Relaxed surfaces of Li2BaAu3 (Cmcm)

Miller indices refer to the conventional cell with roughly a = 11.2 Å, b = 8.9 Å, c = 5.5 Å. A slab's termination, or an adsorbate's site, needn't be the most stable one. Unless it was free, the lattice is the bulk crystal's, which may come from another functional.

A (110) slab (12 Au, 4 Ba and 8 Li atoms), relaxed in RPBE with the first 12 atoms held:
24
Lattice="5.6209 0 0 0 7.233 0 0 0 28.6718" pbc="T T F"
Au 4.216 0.377 6.757
Au 1.405 0.942 7.025
Ba 4.216 3.294 8.199
Li 0.008 7.037 8.937
Li 2.802 7.037 8.937
Au 1.405 1.996 9.825
Au 1.405 4.901 9.887
Au 4.216 1.213 10.841
Au 4.216 5.53 10.919
Li 0 3.388 11.772
Li 2.81 3.388 11.772
Ba 1.405 7.148 12.469
Au 4.216 1.792 13.694
Au 1.405 3.061 14.065
Ba 4.216 4.912 15.227
Li 2.812 1.445 15.954
Li 5.62 1.445 15.954
Au 1.405 6.516 16.786
Au 1.405 3.599 16.93
Au 4.216 7.193 17.947
Au 4.216 2.849 18.05
Li 2.849 5.043 18.642
Li 5.582 5.043 18.642
Ba 1.405 1.409 19.339

A (110) slab with O added as an adsorbate (24 Au, 8 Ba, 16 Li and 1 O atoms), relaxed in RPBE with the first 24 atoms held:
49
Lattice="5.6209 7.233 0 -5.6209 7.233 0 0 0 28.6718" pbc="T T F"
Au -1.405 7.61 6.757
Au 4.216 7.61 6.757
Au -4.216 8.175 7.025
Au 1.405 8.175 7.025
Ba -1.405 3.294 8.199
Ba -1.405 10.527 8.199
Li -2.819 7.037 8.937
Li 0.008 7.037 8.937
Li 2.802 7.037 8.937
Li 0.008 14.27 8.937
Au 1.405 1.996 9.825
Au 1.405 9.229 9.825
Au 1.405 4.901 9.887
Au 1.405 12.134 9.887
Au -1.405 8.447 10.841
Au 4.216 8.447 10.841
Au -1.405 5.53 10.919
Au 4.216 5.53 10.919
Li 0 3.388 11.772
Li -2.81 10.621 11.772
Li 0 10.621 11.772
Li 2.81 10.621 11.772
Ba -4.216 7.148 12.469
Ba 1.405 7.148 12.469
Au -1.392 9.034 13.685
Au 4.202 9.034 13.685
Au 1.405 3.105 14.03
Au 1.405 10.301 14.077
Ba -1.43 4.931 15.226
Ba -1.381 12.164 15.226
Li 0.019 1.5 15.908
Li -2.829 8.733 15.908
Li 0.004 8.704 15.972
Li 2.807 8.704 15.972
Au 1.405 6.511 16.49
Au -4.216 6.531 16.716
Au 1.405 3.643 16.891
Au 1.405 10.81 16.991
Au -1.48 7.234 17.813
Au 4.29 7.234 17.813
Au -1.392 2.908 17.986
Au -1.418 10.141 17.986
Li -2.748 5.069 18.586
Li -0.062 12.302 18.586
Li 0.105 5.184 18.935
Li 2.706 5.184 18.935
Ba -4.216 8.696 19.276
Ba 1.405 8.191 19.586
O 1.405 5.943 19.909

A (110) slab with O added as an adsorbate (24 Au, 8 Ba, 16 Li and 1 O atoms), relaxed in RPBE with the first 24 atoms held:
49
Lattice="5.6209 7.233 0 -5.6209 7.233 0 0 0 28.6718" pbc="T T F"
Au -1.405 7.61 6.757
Au 4.216 7.61 6.757
Au -4.216 8.175 7.025
Au 1.405 8.175 7.025
Ba -1.405 3.294 8.199
Ba -1.405 10.527 8.199
Li -2.819 7.037 8.937
Li 0.008 7.037 8.937
Li 2.802 7.037 8.937
Li 0.008 14.27 8.937
Au 1.405 1.996 9.825
Au 1.405 9.229 9.825
Au 1.405 4.901 9.887
Au 1.405 12.134 9.887
Au -1.405 8.447 10.841
Au 4.216 8.447 10.841
Au -1.405 5.53 10.919
Au 4.216 5.53 10.919
Li 0 3.388 11.772
Li -2.81 10.621 11.772
Li 0 10.621 11.772
Li 2.81 10.621 11.772
Ba -4.216 7.148 12.469
Ba 1.405 7.148 12.469
Au -1.409 9.032 13.699
Au 4.22 9.032 13.699
Au 1.405 3.072 13.99
Au 1.405 10.284 14.099
Ba -1.524 4.948 15.22
Ba -1.286 12.181 15.22
Li 0.032 1.524 15.971
Li -0.022 8.703 15.991
Li 2.832 8.703 15.991
Li -2.843 8.757 15.971
Au 1.405 6.505 16.187
Au 1.405 3.659 16.772
Au -4.216 6.541 16.755
Au 1.405 10.772 17.085
Au -1.629 7.351 17.935
Au 4.439 7.351 17.935
Au -1.412 2.969 18.058
Au -1.398 10.203 18.058
Li 0.031 5.347 18.42
Li 2.78 5.347 18.42
Li -2.767 5.113 18.673
Li -0.044 12.346 18.673
Ba 1.405 8.02 19.42
O 1.405 5.477 19.681
Ba 1.405 3.063 19.982

A (110) slab (24 Au, 8 Ba and 16 Li atoms), relaxed in RPBE with the first 24 atoms held:
48
Lattice="5.6209 7.233 0 -5.6209 7.233 0 0 0 28.6718" pbc="T T F"
Au -1.405 7.61 6.757
Au 4.216 7.61 6.757
Au -4.216 8.175 7.025
Au 1.405 8.175 7.025
Ba -1.405 3.294 8.199
Ba -1.405 10.527 8.199
Li -2.819 7.037 8.937
Li 0.008 7.037 8.937
Li 2.802 7.037 8.937
Li 0.008 14.27 8.937
Au 1.405 1.996 9.825
Au 1.405 9.229 9.825
Au 1.405 4.901 9.887
Au 1.405 12.134 9.887
Au -1.405 8.447 10.841
Au 4.216 8.447 10.841
Au -1.405 5.53 10.919
Au 4.216 5.53 10.919
Li 0 3.388 11.772
Li -2.81 10.621 11.772
Li 0 10.621 11.772
Li 2.81 10.621 11.772
Ba -4.216 7.148 12.469
Ba 1.405 7.148 12.469
Au -1.405 9.021 13.698
Au 4.215 9.021 13.698
Au 1.405 3.092 14.074
Au 1.405 10.321 14.08
Ba -1.412 4.913 15.246
Ba -1.399 12.146 15.246
Li -0.001 1.45 15.958
Li -2.81 8.683 15.958
Li 0 8.678 15.955
Li 2.81 8.678 15.955
Au -4.216 6.522 16.819
Au 1.405 6.526 16.814
Au 1.405 3.599 16.957
Au 1.405 10.82 16.978
Au -1.414 2.854 18.047
Au -1.402 7.192 17.959
Au 4.212 7.192 17.959
Au -1.396 10.087 18.047
Li -0.039 5.044 18.67
Li 2.849 5.044 18.67
Li -2.769 5.05 18.679
Li -0.042 12.283 18.679
Ba -4.216 8.635 19.351
Ba 1.405 8.619 19.361

A (110) slab with O2H added as an adsorbate (24 Au, 8 Ba, 1 H, 16 Li and 2 O atoms), relaxed in RPBE with the first 24 atoms held:
51
Lattice="5.6209 7.233 0 -5.6209 7.233 0 0 0 28.6718" pbc="T T F"
Au -1.405 7.61 6.757
Au 4.216 7.61 6.757
Au -4.216 8.175 7.025
Au 1.405 8.175 7.025
Ba -1.405 3.294 8.199
Ba -1.405 10.527 8.199
Li -2.819 7.037 8.937
Li 0.008 7.037 8.937
Li 2.802 7.037 8.937
Li 0.008 14.27 8.937
Au 1.405 1.996 9.825
Au 1.405 9.229 9.825
Au 1.405 4.901 9.887
Au 1.405 12.134 9.887
Au -1.405 8.447 10.841
Au 4.216 8.447 10.841
Au -1.405 5.53 10.919
Au 4.216 5.53 10.919
Li 0 3.388 11.772
Li -2.81 10.621 11.772
Li 0 10.621 11.772
Li 2.81 10.621 11.772
Ba -4.216 7.148 12.469
Ba 1.405 7.148 12.469
Au -1.401 1.805 13.682
Au -1.403 9.03 13.684
Au 1.407 3.115 14.06
Au 1.407 10.309 14.07
Ba -1.413 4.925 15.242
Ba -1.389 12.15 15.247
Li 0.014 1.507 15.931
Li -2.827 8.725 15.915
Li -0.006 8.683 15.95
Li 2.814 8.699 15.935
Au 1.426 6.513 16.562
Au -4.22 6.537 16.75
Au 1.428 3.649 16.943
Au 1.407 10.811 16.962
Au -1.492 7.219 17.859
Au 4.263 7.2 17.854
Au -1.415 2.879 18.034
Au -1.415 10.122 18.045
Li -2.781 5.049 18.63
Li -0.033 12.283 18.614
Li -0.002 5.138 18.778
Li 2.811 5.128 18.932
Ba -4.233 8.671 19.306
Ba 1.393 8.378 19.378
O 1.348 5.775 19.955
O 1.257 6.298 21.379
H 0.351 6.016 21.61

A (110) slab with O2H added as an adsorbate (24 Au, 8 Ba, 1 H, 16 Li and 2 O atoms), relaxed in RPBE with the first 24 atoms held:
51
Lattice="5.6209 7.233 0 -5.6209 7.233 0 0 0 28.6718" pbc="T T F"
Au -1.405 7.61 6.757
Au 4.216 7.61 6.757
Au -4.216 8.175 7.025
Au 1.405 8.175 7.025
Ba -1.405 3.294 8.199
Ba -1.405 10.527 8.199
Li -2.819 7.037 8.937
Li 0.008 7.037 8.937
Li 2.802 7.037 8.937
Li 0.008 14.27 8.937
Au 1.405 1.996 9.825
Au 1.405 9.229 9.825
Au 1.405 4.901 9.887
Au 1.405 12.134 9.887
Au -1.405 8.447 10.841
Au 4.216 8.447 10.841
Au -1.405 5.53 10.919
Au 4.216 5.53 10.919
Li 0 3.388 11.772
Li -2.81 10.621 11.772
Li 0 10.621 11.772
Li 2.81 10.621 11.772
Ba -4.216 7.148 12.469
Ba 1.405 7.148 12.469
Au -1.393 9.028 13.681
Au 4.216 9.038 13.694
Au 1.404 3.1 14.031
Au 1.403 10.304 14.082
Ba -1.43 4.926 15.235
Ba -1.376 12.174 15.191
Li -2.846 8.693 15.911
Li 0.017 8.686 15.947
Li 0.033 1.531 15.961
Li 2.798 8.754 15.975
Au 1.434 6.514 16.471
Au -4.26 6.514 16.743
Au 1.464 3.658 16.897
Au 1.357 10.827 17.021
Au -1.468 7.172 17.753
Au 4.263 7.3 17.756
Au -1.404 10.057 17.826
Au -1.363 2.971 17.971
Li -2.779 5.074 18.599
Li -0.321 12.301 18.578
Li 0.243 5.236 18.875
Ba -4.168 8.782 19.466
Ba 1.419 8.146 19.572
O 0.987 6.044 20.317
Li 1.377 4.667 21.36
O 1.571 2.841 21.629
H 1.681 2.49 22.524

A (110) slab with H added as an adsorbate (24 Au, 8 Ba, 1 H and 16 Li atoms), relaxed in RPBE with the first 24 atoms held:
49
Lattice="5.6209 7.233 0 -5.6209 7.233 0 0 0 28.6718" pbc="T T F"
Au -1.405 7.61 6.757
Au 4.216 7.61 6.757
Au -4.216 8.175 7.025
Au 1.405 8.175 7.025
Ba -1.405 3.294 8.199
Ba -1.405 10.527 8.199
Li -2.819 7.037 8.937
Li 0.008 7.037 8.937
Li 2.802 7.037 8.937
Li 0.008 14.27 8.937
Au 1.405 1.996 9.825
Au 1.405 9.229 9.825
Au 1.405 4.901 9.887
Au 1.405 12.134 9.887
Au -1.405 8.447 10.841
Au 4.216 8.447 10.841
Au -1.405 5.53 10.919
Au 4.216 5.53 10.919
Li 0 3.388 11.772
Li -2.81 10.621 11.772
Li 0 10.621 11.772
Li 2.81 10.621 11.772
Ba -4.216 7.148 12.469
Ba 1.405 7.148 12.469
Au -1.412 9.02 13.687
Au 4.216 9.023 13.687
Au 1.402 3.112 14.057
Au 1.402 10.306 14.075
Ba -1.426 4.906 15.255
Ba -1.393 12.135 15.254
Li 0.005 1.468 15.933
Li -2.829 8.701 15.931
Li -0.016 8.683 15.944
Li 2.813 8.686 15.941
Au 1.402 6.5 16.558
Au -4.224 6.517 16.79
Au 1.399 3.609 16.938
Au 1.398 10.798 16.981
Au -1.457 7.184 17.882
Au 4.247 7.183 17.879
Au -1.39 2.867 18.045
Au -1.439 10.101 18.047
Li -0.068 12.259 18.648
Li -2.759 5.025 18.65
Li 0.07 5.13 18.844
Li 2.724 5.128 18.848
Ba 1.396 8.389 19.317
Ba -4.227 8.644 19.327
H 1.396 5.764 19.957

A (110) slab with Cl added as an adsorbate (24 Au, 8 Ba, 1 Cl and 16 Li atoms), relaxed in RPBE with the first 24 atoms held:
49
Lattice="5.6209 7.233 0 -5.6209 7.233 0 0 0 28.6718" pbc="T T F"
Au -1.405 7.61 6.757
Au 4.216 7.61 6.757
Au -4.216 8.175 7.025
Au 1.405 8.175 7.025
Ba -1.405 3.294 8.199
Ba -1.405 10.527 8.199
Li -2.819 7.037 8.937
Li 0.008 7.037 8.937
Li 2.802 7.037 8.937
Li 0.008 14.27 8.937
Au 1.405 1.996 9.825
Au 1.405 9.229 9.825
Au 1.405 4.901 9.887
Au 1.405 12.134 9.887
Au -1.405 8.447 10.841
Au 4.216 8.447 10.841
Au -1.405 5.53 10.919
Au 4.216 5.53 10.919
Li 0 3.388 11.772
Li -2.81 10.621 11.772
Li 0 10.621 11.772
Li 2.81 10.621 11.772
Ba -4.216 7.148 12.469
Ba 1.405 7.148 12.469
Au -1.404 9.017 13.693
Au 4.214 9.017 13.693
Au 1.405 3.068 14.076
Au 1.405 10.325 14.06
Ba -1.398 4.909 15.255
Ba -1.412 12.142 15.255
Li 0.003 1.442 15.944
Li -2.813 8.675 15.944
Li 0.012 8.7 15.939
Li 2.799 8.7 15.939
Au -4.216 6.509 16.707
Au 1.405 6.53 16.811
Au 1.405 10.853 16.938
Au 1.405 3.567 16.972
Au -1.381 7.183 17.884
Au 4.191 7.183 17.884
Au -1.4 2.859 18.025
Au -1.411 10.092 18.025
Li -0.038 5.04 18.634
Li 2.849 5.04 18.634
Li -2.824 5.068 18.849
Li 0.014 12.301 18.849
Ba 1.405 8.691 19.346
Ba -4.216 8.474 19.372
Cl -4.216 5.5 20.696

A (110) slab with CO2H added as an adsorbate (24 Au, 8 Ba, 1 C, 1 H, 16 Li and 2 O atoms), relaxed in RPBE with the first 24 atoms held:
52
Lattice="5.6209 7.233 0 -5.6209 7.233 0 0 0 28.6718" pbc="T T F"
Au -1.405 7.61 6.757
Au 4.216 7.61 6.757
Au -4.216 8.175 7.025
Au 1.405 8.175 7.025
Ba -1.405 3.294 8.199
Ba -1.405 10.527 8.199
Li -2.819 7.037 8.937
Li 0.008 7.037 8.937
Li 2.802 7.037 8.937
Li 0.008 14.27 8.937
Au 1.405 1.996 9.825
Au 1.405 9.229 9.825
Au 1.405 4.901 9.887
Au 1.405 12.134 9.887
Au -1.405 8.447 10.841
Au 4.216 8.447 10.841
Au -1.405 5.53 10.919
Au 4.216 5.53 10.919
Li 0 3.388 11.772
Li -2.81 10.621 11.772
Li 0 10.621 11.772
Li 2.81 10.621 11.772
Ba -4.216 7.148 12.469
Ba 1.405 7.148 12.469
Au -1.409 9.014 13.695
Au 4.211 9.014 13.695
Au 1.401 10.313 14.039
Au 1.4 3.079 14.083
Ba -1.394 4.922 15.253
Ba -1.431 12.155 15.253
Li -0.005 8.686 15.95
Li 2.799 8.686 15.949
Li -0.005 1.461 15.952
Li -2.821 8.694 15.951
Au -4.225 6.522 16.656
Au 1.396 6.549 16.869
Au 1.395 10.841 16.876
Au 1.395 3.59 16.988
Au -1.403 7.192 17.915
Au 4.194 7.191 17.915
Au -1.407 2.868 18.011
Au -1.424 10.101 18.012
Li -2.902 5.07 18.724
Li -0.068 5.052 18.669
Li 2.86 5.052 18.669
Li 0.072 12.302 18.727
Ba -4.225 8.471 19.405
Ba 1.395 8.779 19.392
C 1.395 12.559 20.62
O -4.224 6.359 21.316
O 1.398 11.345 21.358
H 1.403 11.587 22.314

A (110) slab with CO2H added as an adsorbate (24 Au, 8 Ba, 1 C, 1 H, 16 Li and 2 O atoms), relaxed in RPBE with the first 24 atoms held:
52
Lattice="5.6209 7.233 0 -5.6209 7.233 0 0 0 28.6718" pbc="T T F"
Au -1.405 7.61 6.757
Au 4.216 7.61 6.757
Au -4.216 8.175 7.025
Au 1.405 8.175 7.025
Ba -1.405 3.294 8.199
Ba -1.405 10.527 8.199
Li -2.819 7.037 8.937
Li 0.008 7.037 8.937
Li 2.802 7.037 8.937
Li 0.008 14.27 8.937
Au 1.405 1.996 9.825
Au 1.405 9.229 9.825
Au 1.405 4.901 9.887
Au 1.405 12.134 9.887
Au -1.405 8.447 10.841
Au 4.216 8.447 10.841
Au -1.405 5.53 10.919
Au 4.216 5.53 10.919
Li 0 3.388 11.772
Li -2.81 10.621 11.772
Li 0 10.621 11.772
Li 2.81 10.621 11.772
Ba -4.216 7.148 12.469
Ba 1.405 7.148 12.469
Au -1.398 9.013 13.696
Au 4.208 9.013 13.696
Au 1.405 10.311 14.035
Au 1.405 3.088 14.081
Ba -1.385 4.931 15.253
Ba -1.426 12.164 15.253
Li 0.003 1.465 15.942
Li -2.813 8.698 15.942
Li 0.002 8.691 15.963
Li 2.808 8.691 15.963
Au -4.216 6.529 16.657
Au 1.405 6.56 16.887
Au 1.405 10.85 16.866
Au 1.405 3.598 16.984
Au -1.393 7.2 17.934
Au 4.203 7.2 17.934
Au -1.39 2.875 17.996
Au -1.42 10.108 17.996
Li -2.888 5.072 18.719
Li -0.057 5.06 18.673
Li 2.868 5.06 18.673
Li 0.078 12.305 18.719
Ba -4.216 8.502 19.354
Ba 1.405 8.842 19.452
C 1.405 12.217 20.61
O 1.405 11.121 21.204
O -4.216 6.122 21.456
H -4.216 5.794 22.387

A (110) slab with CO2H added as an adsorbate (24 Au, 8 Ba, 1 C, 1 H, 16 Li and 2 O atoms), relaxed in RPBE with the first 24 atoms held:
52
Lattice="5.6209 7.233 0 -5.6209 7.233 0 0 0 28.6718" pbc="T T F"
Au -1.405 7.61 6.757
Au 4.216 7.61 6.757
Au -4.216 8.175 7.025
Au 1.405 8.175 7.025
Ba -1.405 3.294 8.199
Ba -1.405 10.527 8.199
Li -2.819 7.037 8.937
Li 0.008 7.037 8.937
Li 2.802 7.037 8.937
Li 0.008 14.27 8.937
Au 1.405 1.996 9.825
Au 1.405 9.229 9.825
Au 1.405 4.901 9.887
Au 1.405 12.134 9.887
Au -1.405 8.447 10.841
Au 4.216 8.447 10.841
Au -1.405 5.53 10.919
Au 4.216 5.53 10.919
Li 0 3.388 11.772
Li -2.81 10.621 11.772
Li 0 10.621 11.772
Li 2.81 10.621 11.772
Ba -4.216 7.148 12.469
Ba 1.405 7.148 12.469
Au -1.407 9.02 13.693
Au 4.215 9.021 13.692
Au 1.404 3.089 14.047
Au 1.404 10.307 14.072
Ba -1.407 4.922 15.255
Ba -1.406 12.155 15.254
Li 0.003 1.465 15.938
Li -2.818 8.698 15.938
Li 0 8.694 15.95
Li 2.806 8.694 15.948
Au 1.404 6.522 16.691
Au -4.218 6.543 16.807
Au 1.403 3.622 16.907
Au 1.403 10.832 16.955
Au -1.409 7.191 17.904
Au 4.212 7.191 17.902
Au -1.399 2.874 18.022
Au -1.418 10.108 18.024
Li -2.761 5.055 18.633
Li -0.055 12.289 18.631
Li 0.059 5.076 18.839
Li 2.749 5.073 18.841
Ba -4.221 8.688 19.331
Ba 1.402 8.524 19.395
O 1.404 5.252 20.275
C 1.401 6.12 21.207
O 1.403 5.499 22.445
H 1.404 6.223 23.095

A (110) slab with CO2H added as an adsorbate (24 Au, 8 Ba, 1 C, 1 H, 16 Li and 2 O atoms), relaxed in RPBE with the first 24 atoms held:
52
Lattice="5.6209 7.233 0 -5.6209 7.233 0 0 0 28.6718" pbc="T T F"
Au -1.405 7.61 6.757
Au 4.216 7.61 6.757
Au -4.216 8.175 7.025
Au 1.405 8.175 7.025
Ba -1.405 3.294 8.199
Ba -1.405 10.527 8.199
Li -2.819 7.037 8.937
Li 0.008 7.037 8.937
Li 2.802 7.037 8.937
Li 0.008 14.27 8.937
Au 1.405 1.996 9.825
Au 1.405 9.229 9.825
Au 1.405 4.901 9.887
Au 1.405 12.134 9.887
Au -1.405 8.447 10.841
Au 4.216 8.447 10.841
Au -1.405 5.53 10.919
Au 4.216 5.53 10.919
Li 0 3.388 11.772
Li -2.81 10.621 11.772
Li 0 10.621 11.772
Li 2.81 10.621 11.772
Ba -4.216 7.148 12.469
Ba 1.405 7.148 12.469
Au -1.416 9.02 13.693
Au 4.227 9.02 13.693
Au 1.405 3.091 14.053
Au 1.405 10.317 14.07
Ba -1.411 4.928 15.252
Ba -1.398 12.162 15.251
Li -0.002 8.695 15.934
Li 2.812 8.697 15.934
Li 0.007 1.47 15.956
Li -2.82 8.703 15.952
Au 1.406 6.526 16.656
Au -4.216 6.542 16.817
Au 1.405 3.629 16.914
Au 1.405 10.823 16.959
Au -1.422 7.199 17.91
Au 4.226 7.195 17.914
Au -1.4 2.879 18.008
Au -1.412 10.114 18.006
Li -2.758 5.051 18.634
Li -0.051 12.285 18.635
Li 0.063 5.101 18.806
Li 2.739 5.093 18.813
Ba 1.401 8.512 19.312
Ba -4.219 8.743 19.436
O 1.395 5.522 20.28
O 1.4 3.514 21.34
C 1.403 4.764 21.329
H 1.413 5.294 22.31

A (110) slab with CO2H added as an adsorbate (24 Au, 8 Ba, 1 C, 1 H, 16 Li and 2 O atoms), relaxed in RPBE with the first 24 atoms held:
52
Lattice="5.6209 7.233 0 -5.6209 7.233 0 0 0 28.6718" pbc="T T F"
Au -1.405 7.61 6.757
Au 4.216 7.61 6.757
Au -4.216 8.175 7.025
Au 1.405 8.175 7.025
Ba -1.405 3.294 8.199
Ba -1.405 10.527 8.199
Li -2.819 7.037 8.937
Li 0.008 7.037 8.937
Li 2.802 7.037 8.937
Li 0.008 14.27 8.937
Au 1.405 1.996 9.825
Au 1.405 9.229 9.825
Au 1.405 4.901 9.887
Au 1.405 12.134 9.887
Au -1.405 8.447 10.841
Au 4.216 8.447 10.841
Au -1.405 5.53 10.919
Au 4.216 5.53 10.919
Li 0 3.388 11.772
Li -2.81 10.621 11.772
Li 0 10.621 11.772
Li 2.81 10.621 11.772
Ba -4.216 7.148 12.469
Ba 1.405 7.148 12.469
Au -1.4 9.017 13.699
Au 4.22 9.016 13.699
Au 1.41 3.077 14.035
Au 1.411 10.306 14.075
Ba -1.395 4.934 15.263
Ba -1.398 12.168 15.263
Li 0.008 1.46 15.954
Li -2.801 8.694 15.955
Li 0.017 8.691 15.955
Li 2.812 8.692 15.957
Au 1.416 6.532 16.784
Au -4.206 6.558 16.839
Au 1.416 3.632 16.868
Au 1.416 10.851 16.947
Au -1.368 7.188 17.94
Au 4.201 7.188 17.943
Au -1.405 2.874 18.011
Au -1.381 10.107 18.01
Li -2.746 5.071 18.637
Li -0.043 12.304 18.639
Li 0.08 5.011 18.859
Li 2.751 5.008 18.855
Ba -4.203 8.762 19.341
Ba 1.417 8.601 19.434
O 1.416 4.746 20.339
C 1.407 5.478 21.404
O 1.401 6.728 21.448
H 1.406 4.922 22.371

A (110) slab (12 Au, 4 Ba and 8 Li atoms), relaxed in RPBE with the first 12 atoms held:
24
Lattice="5.6209 0 0 0 7.233 0 0 0 28.6718" pbc="T T F"
Au 1.405 4.915 11.03
Au 1.405 1.998 11.108
Au 4.216 1.213 12.091
Au 4.216 5.53 12.169
Li 0 3.388 13.022
Li 2.81 3.388 13.022
Ba 1.405 7.148 13.719
Au 4.216 1.785 14.953
Au 1.405 3.032 15.299
Ba 4.216 4.903 16.532
Li 0 1.429 17.23
Li 2.81 1.429 17.23
Au 4.216 0.399 7.999
Au 1.405 0.986 8.278
Ba 4.216 3.311 9.442
Li 0.004 7.057 10.166
Li 2.806 7.057 10.166
Au 1.405 6.502 18.072
Au 1.405 3.582 18.191
Au 4.216 7.177 19.222
Au 4.216 2.834 19.322
Li 2.845 5.025 19.923
Li 5.586 5.025 19.923
Ba 1.405 1.393 20.613

A (110) slab with N added as an adsorbate (12 Au, 4 Ba, 8 Li and 1 N atoms), relaxed in RPBE with the first 17 atoms held:
25
Lattice="5.6209 0 0 0 7.233 0 0 0 28.6718" pbc="T T F"
Au 4.216 0.399 6.749
Au 1.405 0.986 7.028
Ba 4.216 3.311 8.192
Li 0.004 7.057 8.916
Li 2.806 7.057 8.916
Au 1.405 4.915 9.78
Au 1.405 1.998 9.858
Au 4.216 1.213 10.841
Au 4.216 5.53 10.919
Li 0 3.388 11.772
Li 2.81 3.388 11.772
Ba 1.405 7.148 12.469
Au 4.216 1.785 13.703
Au 1.405 3.032 14.049
Ba 4.216 4.903 15.282
Li 0 1.429 15.98
Li 2.81 1.429 15.98
Au 1.404 6.537 16.714
Au 1.404 3.566 16.864
Au 4.217 2.643 17.906
Au 4.211 7.022 17.961
Li 2.806 4.964 18.812
Li 5.616 4.973 18.808
N 1.395 3.765 19.052
Ba 1.406 1.434 19.496

A (110) slab with N added as an adsorbate (12 Au, 4 Ba, 8 Li and 1 N atoms), relaxed in RPBE with the first 17 atoms held:
25
Lattice="5.6209 0 0 0 7.233 0 0 0 28.6718" pbc="T T F"
Au 4.216 0.399 6.749
Au 1.405 0.986 7.028
Ba 4.216 3.311 8.192
Li 0.004 7.057 8.916
Li 2.806 7.057 8.916
Au 1.405 4.915 9.78
Au 1.405 1.998 9.858
Au 4.216 1.213 10.841
Au 4.216 5.53 10.919
Li 0 3.388 11.772
Li 2.81 3.388 11.772
Ba 1.405 7.148 12.469
Au 4.216 1.785 13.703
Au 1.405 3.032 14.049
Ba 4.216 4.903 15.282
Li 0 1.429 15.98
Li 2.81 1.429 15.98
Au 1.529 6.465 16.454
Au 1.437 3.529 16.974
Au 3.891 7.153 17.932
Au 4.158 2.919 17.979
Li 0.317 5.165 18.571
Ba 1.045 1.123 19.526
Li 3.68 5.107 19.59
N 5.03 6.506 19.593

A (110) slab (12 Au, 4 Ba and 8 Li atoms), relaxed in r2SCAN+rVV10 with the first 8 atoms held:
24
Lattice="5.3947 0 0 0 7.0183 0 0 0 28.3529" pbc="T T F"
Au 4.046 1.199 11.957
Au 4.046 5.381 12.047
Li 0 3.306 12.888
Li 2.697 3.306 12.888
Ba 1.349 6.898 13.611
Au 4.046 1.743 14.742
Au 1.349 2.948 15.099
Ba 4.046 4.811 16.23
Au 4.046 0.317 8.023
Au 1.349 0.95 8.294
Ba 4.046 3.259 9.32
Li 0.005 6.806 10.122
Li 2.692 6.806 10.122
Au 1.349 1.923 11.01
Au 1.349 4.746 11.07
Li 0.003 1.384 16.934
Li 2.694 1.384 16.934
Au 1.349 6.311 17.799
Au 1.349 3.479 17.911
Au 4.046 6.96 18.846
Au 4.046 2.764 18.908
Li 2.74 4.874 19.66
Li 5.352 4.874 19.66
Ba 1.349 1.356 20.318

A (221) slab (24 Au, 8 Ba and 16 Li atoms), relaxed in r2SCAN+rVV10:
48
Lattice="7.0183 0 0 1.5637 12.7759 0 0 0 26.8133" pbc="T T F"
Li 1.897 9.554 7.854
Au 7.08 1.766 8.403
Li 5.285 6.044 8.664
Au 7.398 7.677 8.771
Ba 1.647 4.574 8.961
Au 3.169 7.491 9.196
Au 6.728 10.427 9.333
Li 1.809 12.061 9.317
Au 3.856 10.387 9.445
Ba 3.745 0.772 9.463
Au 5.52 3.749 9.876
Li 5.336 8.309 10.207
Li 7.2 1.606 10.859
Au 6.807 6.192 11.103
Ba 1.666 9.125 11.617
Au 7.4 12.275 11.617
Li 5.321 10.63 11.693
Au 3.219 12.201 11.754
Au 2.254 2.382 12.145
Au 5.07 2.276 12.259
Li 7.151 3.901 12.267
Ba 3.783 5.447 12.364
Au 5.637 8.307 12.823
Li 3.718 0.157 13.139
Li 7.191 6.183 13.675
Au 6.836 10.809 13.99
Ba 7.126 0.892 14.45
Li 3.758 2.438 14.546
Au 5.839 4.064 14.554
Au 1.637 3.958 14.668
Au 2.235 6.914 15.059
Li 7.151 8.486 15.12
Au 5.073 6.841 15.197
Ba 3.788 9.991 15.196
Au 4.102 0.148 15.711
Li 3.709 4.733 15.954
Li 7.137 10.807 16.607
Au 5.389 2.591 16.937
Ba 7.164 5.568 17.35
Au 1.599 8.729 17.368
Li 3.646 7.055 17.496
Au 5.745 8.689 17.481
Au 2.285 11.625 17.618
Ba 2.244 1.766 17.852
Au 5.075 11.439 18.042
Li 5.624 0.296 18.149
Au 3.829 4.574 18.41
Li 3.557 9.562 18.96

A (311) slab (24 Au, 8 Ba and 16 Li atoms), relaxed in r2SCAN+rVV10:
48
Lattice="8.8521 0 0 -1.0369 10.227 0 0 0 26.6214" pbc="T T F"
Li 0.32 1.256 7.887
Au 3.923 4.425 8.246
Li 7.962 6.156 8.555
Au 6.967 9.506 8.884
Ba 4.233 7.626 8.964
Li 2.04 2.96 9.246
Au 8.375 3.44 9.214
Ba 5.506 1.764 9.277
Au 1.536 5.605 9.32
Au 2.405 0.295 9.388
Au 6.115 5.026 9.934
Li 0.665 8.04 10.007
Li 3.583 4.558 10.804
Au 7.094 7.563 10.869
Au 3.085 2.12 11.552
Li 2.402 9.626 11.626
Ba 8.757 0.746 11.708
Au 2.708 6.864 11.746
Au 4.888 8.986 12.031
Ba -0.146 4.989 12.135
Au 5.667 3.41 12.206
Li 5.197 6.206 12.173
Au 0.471 8.281 12.734
Li 5.088 1.001 13.072
Li 6.823 7.846 13.55
Au 2.588 0.566 13.888
Li 6.714 2.642 14.448
Au 6.244 5.438 14.415
Ba 3.205 3.859 14.486
Au 5.987 10.088 14.59
Au 0.351 1.984 14.875
Ba 3.154 8.101 14.913
Li -0.38 9.449 14.995
Au -0.026 6.728 15.069
Au 4.817 1.284 15.753
Li 8.329 4.289 15.817
Li 2.394 0.807 16.615
Au 5.796 3.822 16.688
Au 0.654 8.552 17.234
Au 1.523 3.242 17.302
Ba 6.405 7.083 17.344
Au 3.536 5.407 17.407
Li 1.019 5.888 17.376
Ba 7.678 1.221 17.658
Au 3.907 9.568 17.737
Li 3.949 2.691 18.066
Au 7.988 4.422 18.375
Li 2.739 7.591 18.734
